Relaxed structures from a DFT study of these cases:
- the reaction Mg* + CH3SH(g) → Mg(SCH3)* + H* (on O) at a top Mg atom (originally bonded to 5 O) on bare MgO(100)
- a top Mg atom (originally bonded to 5 O) carrying 1 SCH3 (the surface has 1 H on its O atoms) on bare MgO(100)

They can include metastable forms and reference structures, such as a clean host or a free molecule. Learned potentials proposed many of the starting structures, and made any amorphous part.

A slab (CH4Mg48O48S), relaxed in r2SCAN+rVV10 with the first 32 atoms held:
102
Lattice="11.8655 0 0 0 11.8655 0 0 0 25" pbc="T T F"
O 1.464 1.476 6
O 4.431 1.476 6
O 7.397 1.476 6
O 10.364 1.476 6
Mg 2.948 2.96 6.04
Mg 5.915 2.96 6.04
Mg 8.881 2.96 6.04
Mg 11.847 2.96 6.04
O 1.464 4.442 6
O 4.431 4.442 6
O 7.397 4.442 6
O 10.364 4.442 6
Mg 2.948 5.926 6.04
Mg 5.915 5.926 6.04
Mg 8.881 5.926 6.04
Mg 11.847 5.926 6.04
O 1.464 7.408 6
O 4.431 7.408 6
O 7.397 7.408 6
O 10.364 7.408 6
Mg 2.948 8.892 6.04
Mg 5.915 8.892 6.04
Mg 8.881 8.892 6.04
Mg 11.847 8.892 6.04
O 1.464 10.375 6
O 4.431 10.375 6
O 7.397 10.375 6
O 10.364 10.375 6
Mg 2.948 11.859 6.04
Mg 5.915 11.859 6.04
Mg 8.881 11.859 6.04
Mg 11.847 11.859 6.04
Mg 1.46 1.47 8.113
Mg 4.443 1.483 8.136
Mg 7.398 1.477 8.125
Mg 10.362 1.474 8.119
O 2.951 2.97 8.134
O 5.906 2.966 8.149
O 8.884 2.957 8.118
O 11.85 2.959 8.119
Mg 1.46 4.443 8.123
Mg 4.443 4.434 8.098
Mg 7.391 4.432 8.136
Mg 10.359 4.442 8.116
O 2.952 5.92 8.131
O 5.902 5.922 8.136
O 8.881 5.929 8.115
O 11.849 5.927 8.119
Mg 1.456 7.417 8.112
Mg 4.433 7.41 8.125
Mg 7.403 7.412 8.115
Mg 10.361 7.41 8.118
O 2.947 8.89 8.119
O 5.914 8.89 8.118
O 8.882 8.892 8.116
O 11.846 8.893 8.116
Mg 1.463 10.377 8.118
Mg 4.433 10.378 8.115
Mg 7.4 10.376 8.119
Mg 10.363 10.376 8.116
O 2.946 11.859 8.117
O 5.916 11.855 8.119
O 8.886 11.853 8.114
O 11.848 11.857 8.116
O 7.432 1.439 10.22
O 1.453 1.467 10.233
O 4.42 1.472 10.225
O 10.371 1.475 10.234
Mg 2.889 2.905 10.202
Mg 8.892 2.958 10.206
Mg 11.833 2.958 10.201
O 1.457 4.445 10.244
O 10.364 4.442 10.233
O 7.404 4.456 10.207
Mg 8.887 5.923 10.2
Mg 11.829 5.926 10.201
Mg 2.881 5.992 10.196
Mg 5.977 5.985 10.22
O 1.45 7.424 10.235
O 4.429 7.41 10.241
O 7.408 7.423 10.231
O 10.363 7.409 10.234
Mg 2.949 8.907 10.202
Mg 5.916 8.903 10.202
Mg 8.882 8.893 10.201
Mg 11.842 8.897 10.2
O 1.465 10.376 10.236
O 4.431 10.374 10.234
O 7.398 10.368 10.234
O 10.366 10.373 10.235
Mg 5.919 11.843 10.202
Mg 2.95 11.85 10.197
Mg 8.887 11.852 10.201
Mg 11.845 11.857 10.2
O 4.332 4.507 10.276
Mg 6.014 2.858 10.374
H 4.686 4.343 11.249
H 3.876 1.946 12.838
S 5.58 3.689 12.77
H 3.145 3.559 13.048
C 4.004 2.927 13.302
H 4 2.8 14.384

A slab (CH4Mg48O48S), relaxed in r2SCAN+rVV10 with the first 32 atoms held:
102
Lattice="11.8655 0 0 0 11.8655 0 0 0 25" pbc="T T F"
O 1.464 1.476 6
O 4.431 1.476 6
O 7.397 1.476 6
O 10.364 1.476 6
Mg 2.948 2.96 6.04
Mg 5.915 2.96 6.04
Mg 8.881 2.96 6.04
Mg 11.847 2.96 6.04
O 1.464 4.442 6
O 4.431 4.442 6
O 7.397 4.442 6
O 10.364 4.442 6
Mg 2.948 5.926 6.04
Mg 5.915 5.926 6.04
Mg 8.881 5.926 6.04
Mg 11.847 5.926 6.04
O 1.464 7.408 6
O 4.431 7.408 6
O 7.397 7.408 6
O 10.364 7.408 6
Mg 2.948 8.892 6.04
Mg 5.915 8.892 6.04
Mg 8.881 8.892 6.04
Mg 11.847 8.892 6.04
O 1.464 10.375 6
O 4.431 10.375 6
O 7.397 10.375 6
O 10.364 10.375 6
Mg 2.948 11.859 6.04
Mg 5.915 11.859 6.04
Mg 8.881 11.859 6.04
Mg 11.847 11.859 6.04
Mg 1.459 1.47 8.113
Mg 4.443 1.482 8.136
Mg 7.398 1.477 8.125
Mg 10.361 1.474 8.119
O 2.952 2.971 8.134
O 5.905 2.965 8.149
O 8.884 2.957 8.117
O 11.85 2.959 8.118
Mg 1.46 4.443 8.122
Mg 4.443 4.433 8.097
Mg 7.391 4.432 8.136
Mg 10.359 4.441 8.116
O 2.952 5.92 8.131
O 5.902 5.921 8.136
O 8.882 5.929 8.115
O 11.849 5.927 8.119
Mg 1.456 7.417 8.112
Mg 4.432 7.41 8.125
Mg 7.404 7.412 8.115
Mg 10.362 7.41 8.118
O 2.947 8.89 8.12
O 5.914 8.89 8.118
O 8.883 8.893 8.116
O 11.847 8.893 8.117
Mg 1.463 10.377 8.119
Mg 4.432 10.378 8.116
Mg 7.401 10.377 8.119
Mg 10.363 10.376 8.116
O 2.946 11.859 8.117
O 5.915 11.855 8.119
O 8.885 11.853 8.114
O 11.848 11.857 8.117
O 7.432 1.439 10.219
O 1.453 1.467 10.233
O 4.419 1.473 10.226
O 10.371 1.475 10.234
Mg 2.889 2.905 10.2
Mg 8.891 2.958 10.207
Mg 11.833 2.958 10.201
O 1.458 4.444 10.244
O 10.364 4.442 10.233
O 7.404 4.457 10.206
Mg 8.887 5.923 10.2
Mg 11.829 5.925 10.201
Mg 2.881 5.991 10.196
Mg 5.977 5.984 10.221
O 1.45 7.423 10.235
O 4.43 7.409 10.241
O 7.408 7.424 10.23
O 10.363 7.409 10.235
Mg 2.949 8.908 10.202
Mg 5.916 8.903 10.202
Mg 8.883 8.895 10.201
Mg 11.841 8.897 10.2
O 1.465 10.376 10.236
O 4.431 10.375 10.234
O 7.399 10.369 10.234
O 10.366 10.374 10.236
Mg 5.92 11.843 10.202
Mg 2.95 11.85 10.197
Mg 8.888 11.852 10.201
Mg 11.844 11.857 10.201
O 4.332 4.506 10.279
Mg 6.013 2.859 10.375
H 4.686 4.343 11.251
H 3.881 1.968 12.832
S 5.601 3.695 12.767
H 3.185 3.575 13.164
C 4.045 2.922 13.34
H 4.098 2.736 14.412

A slab (CH4Mg48O48S), relaxed in r2SCAN+rVV10 with the first 32 atoms held:
102
Lattice="11.8655 0 0 0 11.8655 0 0 0 25" pbc="T T F"
O 1.464 1.476 6
O 4.431 1.476 6
O 7.397 1.476 6
O 10.364 1.476 6
Mg 2.948 2.96 6.04
Mg 5.915 2.96 6.04
Mg 8.881 2.96 6.04
Mg 11.847 2.96 6.04
O 1.464 4.442 6
O 4.431 4.442 6
O 7.397 4.442 6
O 10.364 4.442 6
Mg 2.948 5.926 6.04
Mg 5.915 5.926 6.04
Mg 8.881 5.926 6.04
Mg 11.847 5.926 6.04
O 1.464 7.408 6
O 4.431 7.408 6
O 7.397 7.408 6
O 10.364 7.408 6
Mg 2.948 8.892 6.04
Mg 5.915 8.892 6.04
Mg 8.881 8.892 6.04
Mg 11.847 8.892 6.04
O 1.464 10.375 6
O 4.431 10.375 6
O 7.397 10.375 6
O 10.364 10.375 6
Mg 2.948 11.859 6.04
Mg 5.915 11.859 6.04
Mg 8.881 11.859 6.04
Mg 11.847 11.859 6.04
Mg 1.465 1.473 8.121
Mg 4.433 1.474 8.123
Mg 7.397 1.482 8.127
Mg 10.362 1.474 8.123
O 2.948 2.96 8.123
O 5.918 2.971 8.148
O 8.877 2.971 8.148
O 11.846 2.96 8.123
Mg 1.465 4.441 8.118
Mg 4.438 4.432 8.135
Mg 7.397 4.427 8.098
Mg 10.358 4.433 8.135
O 2.951 5.925 8.123
O 5.921 5.924 8.128
O 8.875 5.925 8.128
O 11.845 5.925 8.123
Mg 1.465 7.409 8.121
Mg 4.422 7.416 8.11
Mg 7.398 7.416 8.118
Mg 10.373 7.417 8.11
O 2.945 8.892 8.117
O 5.913 8.89 8.116
O 8.883 8.89 8.117
O 11.849 8.892 8.117
Mg 1.465 10.377 8.116
Mg 4.429 10.378 8.116
Mg 7.398 10.381 8.113
Mg 10.366 10.378 8.116
O 2.945 11.856 8.117
O 5.907 11.852 8.11
O 8.888 11.852 8.11
O 11.85 11.856 8.117
O 7.398 1.446 10.16
O 1.464 1.475 10.237
O 4.406 1.452 10.232
O 10.387 1.453 10.233
Mg 2.936 2.954 10.205
Mg 11.858 2.955 10.205
O 1.465 4.442 10.239
Mg 2.939 5.924 10.206
Mg 11.857 5.924 10.205
Mg 5.856 5.998 10.184
Mg 8.94 5.998 10.184
O 1.465 7.408 10.24
O 4.42 7.423 10.234
O 7.398 7.426 10.239
O 10.376 7.423 10.234
Mg 2.945 8.896 10.199
Mg 5.915 8.911 10.197
Mg 8.88 8.912 10.197
Mg 11.85 8.897 10.2
O 1.465 10.373 10.237
O 4.431 10.371 10.233
O 7.397 10.373 10.228
O 10.364 10.372 10.233
Mg 5.918 11.846 10.199
Mg 8.877 11.847 10.198
Mg 2.945 11.853 10.202
Mg 11.85 11.854 10.202
Mg 5.843 2.866 10.331
Mg 8.948 2.868 10.321
O 4.44 4.447 10.251
O 10.355 4.446 10.251
O 7.401 4.587 10.251
H 7.392 4.164 11.194
S 7.363 2.902 12.616
H 8.17 4.916 13.744
H 6.397 4.813 13.792
C 7.322 4.241 13.865
H 7.376 3.804 14.861

A slab (CH4Mg48O48S), relaxed in r2SCAN+rVV10 with the first 32 atoms held:
102
Lattice="11.8655 0 0 0 11.8655 0 0 0 25" pbc="T T F"
O 1.464 1.476 6
O 4.431 1.476 6
O 7.397 1.476 6
O 10.364 1.476 6
Mg 2.948 2.96 6.04
Mg 5.915 2.96 6.04
Mg 8.881 2.96 6.04
Mg 11.847 2.96 6.04
O 1.464 4.442 6
O 4.431 4.442 6
O 7.397 4.442 6
O 10.364 4.442 6
Mg 2.948 5.926 6.04
Mg 5.915 5.926 6.04
Mg 8.881 5.926 6.04
Mg 11.847 5.926 6.04
O 1.464 7.408 6
O 4.431 7.408 6
O 7.397 7.408 6
O 10.364 7.408 6
Mg 2.948 8.892 6.04
Mg 5.915 8.892 6.04
Mg 8.881 8.892 6.04
Mg 11.847 8.892 6.04
O 1.464 10.375 6
O 4.431 10.375 6
O 7.397 10.375 6
O 10.364 10.375 6
Mg 2.948 11.859 6.04
Mg 5.915 11.859 6.04
Mg 8.881 11.859 6.04
Mg 11.847 11.859 6.04
Mg 1.468 1.474 8.117
Mg 4.43 1.478 8.122
Mg 7.389 1.481 8.133
Mg 10.372 1.467 8.109
O 2.943 2.952 8.111
O 5.925 2.963 8.146
O 8.881 2.964 8.126
O 11.845 2.958 8.117
Mg 1.47 4.442 8.113
Mg 4.437 4.444 8.129
Mg 7.384 4.444 8.098
Mg 10.37 4.442 8.117
O 2.942 5.932 8.111
O 5.924 5.922 8.149
O 8.88 5.919 8.127
O 11.844 5.927 8.116
Mg 1.467 7.411 8.116
Mg 4.429 7.407 8.123
Mg 7.388 7.401 8.136
Mg 10.372 7.416 8.109
O 2.945 8.895 8.116
O 5.914 8.893 8.122
O 8.881 8.89 8.122
O 11.847 8.894 8.116
Mg 1.467 10.375 8.116
Mg 4.428 10.375 8.12
Mg 7.396 10.375 8.117
Mg 10.364 10.375 8.12
O 2.946 11.856 8.117
O 5.915 11.859 8.122
O 8.88 11.86 8.122
O 11.847 11.856 8.116
O 1.461 1.475 10.233
O 4.411 1.456 10.235
O 10.378 1.462 10.233
Mg 8.954 2.897 10.183
Mg -0.001 2.96 10.2
Mg 2.936 2.963 10.196
O 1.462 4.442 10.229
O 4.402 4.439 10.168
O 7.541 4.428 10.24
O 10.38 4.442 10.239
Mg -0.001 5.925 10.197
Mg 2.935 5.923 10.2
Mg 8.951 5.983 10.187
O 1.46 7.409 10.233
O 4.405 7.436 10.232
O 7.402 7.4 10.249
O 10.377 7.42 10.234
Mg 2.942 8.896 10.201
Mg 5.909 8.905 10.204
Mg 8.88 8.902 10.203
Mg 11.852 8.896 10.199
O 1.463 10.375 10.236
O 4.43 10.378 10.237
O 7.398 10.375 10.238
O 10.363 10.375 10.238
Mg 5.91 11.849 10.206
Mg 8.88 11.846 10.203
Mg 2.944 11.856 10.202
Mg 11.852 11.854 10.199
O 7.402 1.483 10.25
Mg 5.828 2.897 10.309
Mg 5.818 6.002 10.339
H 7.115 4.462 11.183
S 5.924 4.57 12.632
H 8.16 4.033 13.485
H 7.759 5.744 13.731
C 7.362 4.728 13.755
H 7.053 4.505 14.775
